Relaxed structures: Cu6Sn5 with Au on 6 of 12 Cu sites

The cell and atoms relaxed within their starting symmetry. The learned potential PET-MAD chose the sites of any additives.

The crystal (Au6Cu6Sn10), relaxed in r2SCAN:
22
Lattice="6.8455 0.0349 0.029 2.7205 6.3361 0.0585 1.3502 0.946 10.1651" pbc="T T T"
Au 6.829 0.177 0.182
Sn 5.195 4.969 0.425
Cu 2.023 1.383 1.162
Sn 8.372 4.123 1.601
Au 4.053 2.847 2.091
Cu 3.78 5.59 2.634
Sn 6.505 1.599 2.679
Cu 6.044 4.314 3.053
Sn 3.127 0.66 3.6
Au 8.226 5.5 4.088
Sn 3.825 4.059 4.843
Cu 7.518 0.531 5.063
Sn 7.083 3.273 5.416
Au 2.684 1.827 6.129
Sn 7.81 6.652 6.609
Cu 4.849 2.965 7.176
Sn 4.444 5.755 7.459
Cu 7.169 1.763 7.653
Au 6.784 4.444 8.131
Sn 2.569 3.063 8.718
Au 9.015 5.853 9.142
Sn 5.624 2.369 9.814
